Monoclinic CaSb2F12 from first principles

The starting structure is a guess, made by putting other elements into another crystal's structure, and relaxing or resizing it with learned potentials.

How was it computed?
The DFT code relaxed the cell in r2SCAN+D3(BJ), with the DFT code's soft PAW datasets, plane waves to 500 eV, Gaussian smearing of 0.02 eV. That geometry also served for the hybrid HSE06+D3(BJ). A copy was also relaxed with rVV10.

Computing times, on virtual CPUs of a shared Intel Xeon server
Method | k-points | One run
r2SCAN+D3(BJ) | 6×6×3 | 2.9 min on 1 CPU
rVV10 | 6×6×3 | 1.7 min on 1 CPU
r2SCAN+D4 | 6×6×3 | 87 s on 1 CPU
HSE06+D3(BJ) | 3×3×2 | 75 s on 2 CPUs
HSEsol | 3×3×2 | 64 s on 2 CPUs
One run is the wall time to compute the 15-atom cell from scratch, at fixed geometry with those k-points, plus any analysis of its bands, orbitals and charges, which differs between methods. Semilocal runs correct the energies, forces and stresses of HSE06+D3(BJ) and HSEsol for a coarse k-mesh, and a single run's time leaves them out.

Spin-orbit coupling is left out of the properties listed below, though the crystal holds Sb. The HSE06+D3(BJ) k-mesh is coarse, which can put its gap about 0.05 eV off.

Where are the atoms?
The crystal is monoclinic (C2). Its primitive cell in fractional coordinates:
a, b, c = 5.122, 5.122, 9.64 Å; α, β, γ = 95.41°, 95.41°, 119.68°
F 0.0874 0.7118 0.1392
F 0.1997 0.2173 0.6259
F 0.1433 0.4751 0.3686
F 0.2767 0.9011 0.856
F 0.375 0.4174 0.1394
F 0.5134 0.8452 0.6266
F 0.4552 0.1028 0.3693
F 0.5712 0.6136 0.8558
F 0.6678 0.9981 0.1393
F 0.7713 0.7888 0.3693
F 0.8857 0.5334 0.6259
F 0.9904 0.3207 0.8559
Ca 0.9941 0.9944 0.9976
Sb 0.2323 0.5645 0.7228
Sb 0.424 0.7562 0.2723

What is known of its stability?
At 0 K, rVV10 finds no imaginary vibration at the zone centre.

What does the calculation predict?
Property | r2SCAN+D3(BJ) | HSE06+D3(BJ) | rVV10
Band gap (eV) | 5.78 | 7.28 | 4.22
Formation energy (eV/atom) | −2.853 | n/a | −2.671
Volume per atom (Å³) | 14.39 | n/a | 14.70
Bulk modulus (GPa) | n/a | n/a | 17
Harmonic-mean electron mass (m_e) | 0.846 | 0.812 | 0.852

In r2SCAN+D3(BJ) the gap is indirect; the valence edge is mainly F p; the conduction edge is mainly Sb s and F p.